Relaxed point defects in Tl5Ag3P4S12 (C2/c)

Each is one defect in a periodic cell, named by the atoms that it adds and removes. Nearby atoms may have rearranged, and its site needn't be the most stable one. Unless it was free, the lattice is the bulk crystal's, which may come from another functional.

Pd in place of one Ag atom (Ag11P16PdS48Tl20, charge -1), relaxed in r2SCAN+rVV10:
96
Lattice="12.8411 3.6848 0.0118 0 14.7393 0 -4.3733 7.3696 12.1186" pbc="T T T"
P 12.503 6.238 0.015
P 0.358 12.155 0.046
P 0.401 4.721 0.109
S 5.003 11.278 0.317
S 5.245 4.054 0.404
S 1.189 8.779 0.43
Ag 9.693 15.766 0.415
S 1.195 1.389 0.631
P 6.383 9.917 0.897
P 6.399 17.232 0.94
Ag 9.89 8.865 0.976
S 10.89 13.432 1.032
S 10.898 6.129 1.232
Tl 3.497 6.606 1.425
S 8.164 10.767 1.367
Tl 3.568 13.908 1.399
S 8.293 17.781 1.403
S 0.861 12.352 1.998
S 0.913 4.969 2.064
S 5.74 8.691 2.376
S 5.606 16.081 2.408
Tl 7.734 6.322 2.778
Tl 7.8 13.872 2.815
Pd 11.719 7.847 3.032
Tl -1.018 14.818 3.002
Ag 11.703 14.845 3.006
Tl 11.671 10.823 3.051
Tl 3.039 10.171 3.183
Tl 2.828 17.396 3.364
S 4.873 4.999 3.642
S 5.13 12.448 3.714
S 9.68 8.567 4.042
S 9.825 16.139 4.078
Tl 7.078 17.644 4.615
S 2.431 7.067 4.666
Tl 7.147 10.257 4.709
S 2.348 14.021 4.663
S -0.241 17.206 4.854
S -0.264 9.751 4.97
Ag 0.703 5.158 5.113
P 4.231 6.24 5.11
P 4.252 13.558 5.167
S 9.379 12.55 5.544
S 9.525 19.736 5.544
S 5.608 7.621 5.625
Ag 1.005 11.978 5.687
S 5.308 15.174 5.754
P 10.218 8.368 5.995
P 10.331 15.862 6.02
P -1.815 17.28 6.11
P -1.898 9.973 6.164
S 3.085 10.622 6.43
S 2.542 18.395 6.431
Ag 7.389 13.825 6.532
Ag 7.434 20.758 6.48
S -1.195 5.951 6.647
S -0.96 13.28 6.677
P 4.019 19.671 6.947
P 4.199 12.205 7
S 8.586 8.455 7.207
S 8.667 16.098 7.187
Tl 1.476 15.56 7.321
S 5.823 18.825 7.32
Tl 1.286 8.153 7.486
S 6.103 11.698 7.452
S -1.211 17.021 8.044
S -1.391 9.687 8.106
S 3.374 13.327 8.472
S 3.477 20.888 8.475
Tl 5.549 8.444 8.751
Tl 9.472 10.967 8.96
Ag 9.442 14.584 9.089
Tl 5.53 15.551 9.059
Ag -3.079 18.231 9.145
Tl 0.75 19.382 9.174
Tl 0.709 11.933 9.342
Tl -3.204 14.72 9.272
S 2.838 9.687 9.741
S 2.87 17.15 9.68
S 7.627 20.807 10.002
S 7.59 13.321 10.192
Tl 4.984 19.212 10.66
S 0.207 7.93 10.799
S 0.507 15.075 10.783
Tl 4.875 11.88 10.857
S -2.317 12.222 11.036
S -2.356 19.767 11.016
P 2.291 15.946 11.2
P 2.095 23.261 11.223
Ag -1.099 17.016 11.493
S 7.412 16.98 11.525
S 7.299 24.374 11.548
Ag -1.15 9.944 11.768
S 3.744 14.669 11.788
S 3.292 21.73 11.756
P 8.144 21.031 11.951

Pd in place of one Ag atom (Ag11P16PdS48Tl20, charge -2, atomic moments summing to 0.6 μB), relaxed in r2SCAN+rVV10:
96
Lattice="12.8411 3.6848 0.0118 0 14.7393 0 -4.3733 7.3696 12.1186" pbc="T T T"
P 12.53 6.271 0.01
P 0.392 4.775 0.08
P 0.301 12.234 0.052
S 4.8 11.106 0.286
S 5.365 4.135 0.362
S 1.282 8.884 0.397
Ag 9.6 15.574 0.367
S 1.25 1.464 0.629
P 6.404 2.506 0.937
P 6.299 9.894 0.896
Ag 9.901 9.096 1.079
S 10.954 13.4 1.067
S 10.935 6.122 1.224
Tl 3.605 13.88 1.309
Tl 3.511 6.626 1.425
S 8.016 10.881 1.369
S 8.315 17.687 1.419
S 0.908 5.028 2.032
S 0.868 12.408 1.994
S 5.745 8.661 2.404
S 5.525 16.147 2.394
Tl 7.762 6.266 2.767
Tl 7.721 13.942 2.869
Pd 11.714 7.9 2.985
Ag -1.042 11.128 3.026
Tl -1.03 14.844 3.022
Tl 3.016 10.17 3.1
Tl 11.659 10.831 3.16
Tl 2.758 17.392 3.427
S 4.851 4.953 3.639
S 5.116 12.411 3.71
S 9.646 8.52 3.985
S 9.87 16.104 4.061
Tl 7.114 17.639 4.601
S 2.428 7.025 4.7
Tl 7.149 10.229 4.7
S 2.345 14.012 4.672
S -0.228 17.264 4.787
S -0.215 9.739 5.016
Ag 0.712 5.12 5.144
P 4.24 6.202 5.11
P 4.249 13.541 5.157
S 9.487 19.719 5.325
S 9.403 12.536 5.483
S 5.631 7.574 5.588
Ag 1.026 11.987 5.681
S 5.323 15.155 5.712
P 10.212 8.248 5.948
P 10.337 15.836 6.008
P -1.802 17.165 6.081
P -1.887 9.949 6.16
S 3.101 10.607 6.46
Ag 7.404 13.801 6.507
S 2.563 18.381 6.497
Ag 7.46 20.669 6.474
S -1.245 5.887 6.621
S -0.971 13.261 6.696
P 4.199 12.208 7.007
P 4.049 19.66 6.97
S 8.571 8.325 7.159
S 8.66 16.056 7.153
S 5.854 18.794 7.323
Tl 1.368 15.59 7.385
Tl 1.287 8.07 7.533
S 6.113 11.722 7.458
S -1.426 9.63 8.105
S -1.087 17.035 8.44
S 3.37 13.343 8.465
S 3.555 20.906 8.483
Tl 5.618 8.461 8.694
Tl 9.34 10.97 8.743
Ag 9.452 14.6 9.093
Tl -3.163 14.824 9.083
Tl 5.532 15.57 9.054
Ag -3.063 18.301 9.183
Tl 0.641 19.358 9.196
Tl 0.768 11.836 9.29
S 2.832 17.141 9.705
S 2.907 9.617 9.761
S 7.627 20.848 10.015
S 7.602 13.332 10.194
Tl 4.984 19.213 10.674
S 0.146 8.052 10.78
Tl 4.848 11.938 10.928
S 0.698 14.834 10.869
S -2.334 12.308 10.992
Ag -1.077 16.794 11.048
S -2.477 19.996 10.988
P 2.366 15.911 11.243
P 2.059 23.255 11.236
S 7.389 17.017 11.507
S 7.152 24.376 11.644
Ag -1.124 10.114 11.809
S 3.935 14.786 11.846
S 3.119 21.635 11.807
P 8.18 21.072 11.953

Pd in place of one Ag atom (Ag11P16PdS48Tl20, atomic moments summing to 0.8 μB), loosely relaxed in r2SCAN+rVV10:
96
Lattice="12.8411 3.6848 0.0118 0 14.7393 0 -4.3733 7.3696 12.1186" pbc="T T T"
P 0.343 4.761 0.071
S 1.328 8.794 0.21
P 0.353 12.098 0.151
S 5.036 3.943 0.344
S 5.248 11.467 0.308
Ag 9.643 8.412 0.399
S 1.133 1.381 0.512
Ag 9.696 16.048 0.514
P 6.352 2.524 0.924
P 6.425 9.93 0.925
S 10.832 6.073 1.073
S 10.969 13.269 1.07
S 8.308 10.508 1.348
Tl 3.537 6.588 1.411
S 8.18 18.016 1.361
Tl 3.496 13.974 1.484
S 0.851 5.018 2.014
S 0.793 12.354 2.108
S 5.651 8.798 2.417
S 5.665 16.081 2.415
Tl 7.681 6.448 2.797
Tl 7.713 13.739 2.785
Ag 11.735 7.481 3.02
Ag 11.595 14.794 2.967
Tl 2.859 10.072 3.084
Tl 11.669 18.419 3.132
Tl 2.917 17.482 3.241
Tl -1.091 7.323 3.261
S 4.952 12.364 3.642
S 4.997 5.006 3.655
S 9.751 8.668 4.039
S 9.715 16.031 4.03
S 2.413 6.823 4.717
Tl 7.129 10.316 4.671
Tl 7.099 17.663 4.692
S 2.421 14.242 4.752
S -0.172 9.842 4.967
S -0.191 17.149 4.973
P 4.283 6.189 5.14
P 4.283 13.557 5.139
S 9.534 12.457 5.524
S 9.482 19.83 5.486
S 5.565 15.029 5.641
Ag 1.024 4.772 5.65
S 5.525 7.695 5.65
Ag 1.009 12.2 5.67
P 10.299 8.44 5.979
P 10.288 15.823 5.972
P -1.853 17.311 6.145
P -1.816 9.974 6.153
S 2.954 10.73 6.443
S -1.057 13.356 6.542
Ag 7.514 13.603 6.539
S 2.987 18.073 6.455
Ag 7.491 21.017 6.483
S -1.022 5.947 6.558
P 4.193 12.225 6.975
P 4.199 19.599 6.988
S 8.677 8.652 7.189
S 8.659 15.999 7.172
S 6.064 11.587 7.406
S 6.074 18.981 7.419
Tl 1.358 8.111 7.474
Tl 1.324 15.496 7.514
S -1.294 9.725 8.101
S -1.356 17.036 8.087
S 3.489 13.411 8.465
S 3.467 20.773 8.468
Tl 5.526 8.356 8.807
Tl 5.544 15.742 8.783
Ag -3.269 10.908 9.092
Ag -3.218 18.359 9.137
Tl -3.246 7.351 9.247
Tl 9.469 18.428 9.214
Tl 0.752 12.023 9.307
Tl 0.71 19.258 9.269
S 2.807 9.715 9.721
S 2.843 17.062 9.721
S 7.55 20.868 10.036
S 7.58 13.391 10.064
Tl 4.934 11.832 10.689
Tl 4.949 19.216 10.723
S 0.341 22.493 10.819
S 0.14 15.489 10.909
S -2.367 12.297 11.035
P 2.085 15.953 11.238
S -2.297 19.623 11.174
P 2.162 23.267 11.231
S 7.298 16.98 11.544
Ag -1.184 9.764 11.628
S 7.368 24.355 11.567
S 3.227 14.377 11.746
Pd -1.069 17.521 11.729
S 3.515 21.865 11.797
P 8.106 13.637 12.011
P 8.162 20.982 11.963
